Relaxed structures: PbTi2O5

One point defect at a time was put into PbTi2O5: O vacancy (2-fold site); Ti vacancy; Pb vacancy. The perfect cell has 32 atoms. Its lattice was held, and the atoms relaxed.

PbTi2O5 (Pmmn), relaxed in HSE06:
{"group": "Pmmn", "origin": 2, "cell": {"a": 3.706, "b": 11.575, "c": 5.297}, "sites": [["O", "2b", 0.25, 0.75, 0.5529], ["O", "4e", 0.25, 0.0733, 0.479], ["O", "4e", 0.25, 0.622, 0.0952], ["Pb", "2a", 0.25, 0.25, 0.1064], ["Ti", "4e", 0.25, 0.5981, 0.4106]]}

A neutral O vacancy (2-fold site) in PbTi2O5 (Pmmn), 32-atom cell, relaxed in HSE06:
{"group": "Amm2", "cell": {"a": 11.575, "b": 7.412, "c": 10.594}, "sites": [["O", "2a", 0, 0, 0.4777], ["O", "4c", 0.1281, 0, 0.1992], ["O", "4c", 0.1296, 0, 0.7042], ["O", "4c", 0.3223, 0, 0.5094], ["O", "4c", 0.3262, 0, 0.0082], ["O", "4e", 0.5, 0.2466, 0.5245], ["O", "8f", 0.1761, 0.2492, 0.9891], ["O", "8f", 0.372, 0.2482, 0.2958], ["Pb", "2b", 0.5, 0, 0.1943], ["Pb", "2b", 0.5, 0, 0.6955], ["Pb", "4d", 0, 0.234, 0.8124], ["Ti", "4c", 0.151, 0, 0.5459], ["Ti", "4c", 0.1569, 0, 0.0453], ["Ti", "8f", 0.3482, 0.2487, 0.4534]]}

A neutral O vacancy (2-fold site) in PbTi2O5 (Pmmn), 32-atom cell, relaxed in PBEsol:
{"group": "Amm2", "cell": {"a": 11.565, "b": 7.416, "c": 10.24}, "sites": [["O", "2a", 0, 0, 0.4838], ["O", "4c", 0.1289, 0, 0.2111], ["O", "4c", 0.1334, 0, 0.7161], ["O", "4c", 0.3232, 0, 0.5076], ["O", "4c", 0.3269, 0, 0.0075], ["O", "4e", 0.5, 0.2471, 0.5175], ["O", "8f", 0.1749, 0.2489, 0.9917], ["O", "8f", 0.3685, 0.2489, 0.2844], ["Pb", "2b", 0.5, 0, 0.19], ["Pb", "2b", 0.5, 0, 0.6913], ["Pb", "4d", 0, 0.2365, 0.8156], ["Ti", "4c", 0.1527, 0, 0.5505], ["Ti", "4c", 0.1582, 0, 0.0498], ["Ti", "8f", 0.3463, 0.249, 0.4493]]}

A neutral O vacancy (2-fold site) in PbTi2O5 (Pmmn), 32-atom cell, relaxed in r2SCAN:
{"group": "Amm2", "cell": {"a": 11.586, "b": 7.486, "c": 10.155}, "sites": [["O", "2a", 0, 0, 0.4863], ["O", "4c", 0.1312, 0, 0.2158], ["O", "4c", 0.136, 0, 0.7189], ["O", "4c", 0.3232, 0, 0.5049], ["O", "4c", 0.3271, 0, 0.0047], ["O", "4e", 0.5, 0.2468, 0.5148], ["O", "8f", 0.1751, 0.2487, 0.9945], ["O", "8f", 0.3658, 0.2488, 0.281], ["Pb", "2b", 0.5, 0, 0.1878], ["Pb", "2b", 0.5, 0, 0.689], ["Pb", "4d", 0, 0.2366, 0.8181], ["Ti", "4c", 0.1537, 0, 0.5522], ["Ti", "4c", 0.1588, 0, 0.0528], ["Ti", "8f", 0.3455, 0.2491, 0.4473]]}

A neutral Ti vacancy in PbTi2O5 (Pmmn), 32-atom cell, relaxed in HSE06:
31
Lattice="-3.7061 0 -5.297 3.7061 0 -5.297 0 -11.5751 0" pbc="T T T"
O -0.187 -5.764 -8.24
O 1.669 -7.831 -8.093
O -0.188 -9.498 -7.867
O 1.851 -3.849 -7.847
O -1.986 -11.505 -7.611
O -0.104 -1.978 -7.601
Ti -0.185 -7.527 -7.501
Ti 0.023 -4.001 -7.494
O 1.804 -11.34 -7.445
Pb 0.639 -0.348 -5.946
O -0.227 -7.278 -5.83
O -0.169 -4.286 -5.839
Pb -2.953 -0.545 -5.72
O -0.948 -1.047 -4.958
O 2.41 -1.216 -4.851
O -2.564 -10.324 -4.815
O 1.389 -10.197 -4.84
Pb -1.903 -5.779 -4.737
Pb 1.797 -5.707 -4.727
Ti 1.587 -9.801 -3.18
Ti -2.124 -9.801 -3.131
O 1.81 -3.633 -3.077
Ti 2.043 -1.755 -3.07
O 0.005 -5.744 -2.905
O 1.694 -7.855 -2.847
O -0.208 -9.462 -2.732
Ti -0.142 -7.507 -2.229
Ti -0.077 -3.972 -2.104
O 0.492 -2.034 -1.832
O -0.094 -7.296 -0.555
O 0.004 -4.375 -0.453

A neutral Ti vacancy in PbTi2O5 (Pmmn), 32-atom cell, relaxed in PBEsol:
31
Lattice="-3.7081 0 -5.1201 3.7081 0 -5.1201 0 -11.5654 0" pbc="T T T"
O -0.179 -5.79 -7.883
O 1.696 -7.817 -7.788
O -0.155 -9.532 -7.553
O 1.842 -3.895 -7.605
O -1.951 -11.522 -7.421
O -0.102 -1.992 -7.375
O 1.831 -11.376 -7.325
Ti -0.158 -7.557 -7.174
Ti 0.019 -4.002 -7.206
Pb 0.517 -0.275 -5.86
Pb -3.07 -0.479 -5.572
O -0.186 -7.316 -5.484
O -0.138 -4.253 -5.522
O -2.575 -10.155 -4.796
O 1.478 -10.15 -4.789
O 2.331 -1.246 -4.791
O -1.04 -0.96 -4.759
Pb 1.788 -5.734 -4.556
Pb -1.917 -5.757 -4.505
Ti -2.088 -9.763 -3.091
Ti 1.633 -9.786 -3.103
O 1.82 -3.693 -2.957
Ti 2.017 -1.802 -3.028
O 0.026 -5.763 -2.758
O -0.176 -9.479 -2.671
O 1.731 -7.856 -2.717
Ti -0.112 -7.528 -2.115
Ti -0.077 -3.958 -2.017
O 0.429 -2.034 -1.881
O -0.073 -7.314 -0.425
O -0.002 -4.317 -0.34

A neutral Ti vacancy in PbTi2O5 (Pmmn), 32-atom cell, relaxed in r2SCAN:
31
Lattice="-3.7431 0 -5.0775 3.7431 0 -5.0775 0 -11.5856 0" pbc="T T T"
O -0.188 -5.8 -7.795
O 1.709 -7.831 -7.691
O -0.159 -9.543 -7.533
O 1.861 -3.908 -7.501
O -1.973 -11.542 -7.383
O -0.106 -1.992 -7.352
O 1.804 -11.404 -7.323
Ti -0.168 -7.584 -7.1
Ti 0.022 -4 -7.135
Pb 0.534 -0.278 -5.832
O -0.155 -4.22 -5.453
Pb -3.068 -0.489 -5.521
O -0.211 -7.371 -5.41
O -2.575 -10.177 -4.805
O 1.497 -10.154 -4.786
O 2.358 -1.241 -4.782
O -1.02 -0.966 -4.743
Pb -1.928 -5.768 -4.452
Pb 1.809 -5.736 -4.492
Ti -2.103 -9.77 -3.086
Ti 1.644 -9.801 -3.096
Ti 2.035 -1.808 -3.025
O 1.833 -3.699 -2.926
O -0.183 -9.497 -2.67
O 1.738 -7.874 -2.672
O 0.025 -5.774 -2.706
Ti -0.117 -7.554 -2.073
Ti -0.082 -3.959 -1.976
O 0.44 -2.025 -1.857
O -0.074 -7.363 -0.384
O 0.008 -4.295 -0.299

A neutral Pb vacancy in PbTi2O5 (Pmmn), 32-atom cell, relaxed in HSE06:
{"group": "Amm2", "cell": {"a": 11.575, "b": 7.412, "c": 10.594}, "sites": [["O", "2a", 0, 0, 0.4593], ["O", "2a", 0, 0, 0.9735], ["O", "4c", 0.1259, 0, 0.2015], ["O", "4c", 0.1289, 0, 0.6884], ["O", "4c", 0.3182, 0, 0.4905], ["O", "4c", 0.328, 0, 0.0245], ["O", "4e", 0.5, 0.2058, 0.5485], ["O", "8f", 0.1809, 0.2446, 0.9842], ["O", "8f", 0.3843, 0.1903, 0.8084], ["Pb", "2b", 0.5, 0, 0.71], ["Pb", "4d", 0, 0.2474, 0.794], ["Ti", "4c", 0.1526, 0, 0.5309], ["Ti", "4c", 0.1528, 0, 0.0436], ["Ti", "8f", 0.3533, 0.2418, 0.9629]]}

A neutral Pb vacancy in PbTi2O5 (Pmmn), 32-atom cell, relaxed in PBEsol:
{"group": "Amm2", "cell": {"a": 11.565, "b": 7.416, "c": 10.24}, "sites": [["O", "2a", 0, 0, 0.4681], ["O", "2a", 0, 0, 0.9787], ["O", "4c", 0.1301, 0, 0.2122], ["O", "4c", 0.1311, 0, 0.7017], ["O", "4c", 0.3197, 0, 0.4933], ["O", "4c", 0.3284, 0, 0.0219], ["O", "4e", 0.5, 0.2103, 0.5384], ["O", "8f", 0.179, 0.2456, 0.9851], ["O", "8f", 0.3809, 0.1929, 0.7965], ["Pb", "2b", 0.5, 0, 0.7], ["Pb", "4d", 0, 0.2463, 0.7998], ["Ti", "4c", 0.1539, 0, 0.5368], ["Ti", "4c", 0.1544, 0, 0.0473], ["Ti", "8f", 0.3513, 0.2417, 0.9582]]}

A neutral Pb vacancy in PbTi2O5 (Pmmn), 32-atom cell, relaxed in r2SCAN:
{"group": "Amm2", "cell": {"a": 11.586, "b": 7.486, "c": 10.155}, "sites": [["O", "2a", 0, 0, 0.4703], ["O", "2a", 0, 0, 0.9814], ["O", "4c", 0.133, 0, 0.2156], ["O", "4c", 0.1335, 0, 0.7042], ["O", "4c", 0.3197, 0, 0.4909], ["O", "4c", 0.3288, 0, 0.02], ["O", "4e", 0.5, 0.2096, 0.5363], ["O", "8f", 0.1794, 0.2454, 0.9873], ["O", "8f", 0.3805, 0.192, 0.7931], ["Pb", "2b", 0.5, 0, 0.6976], ["Pb", "4d", 0, 0.246, 0.8018], ["Ti", "4c", 0.1549, 0, 0.538], ["Ti", "4c", 0.1555, 0, 0.0494], ["Ti", "8f", 0.3511, 0.2415, 0.9563]]}
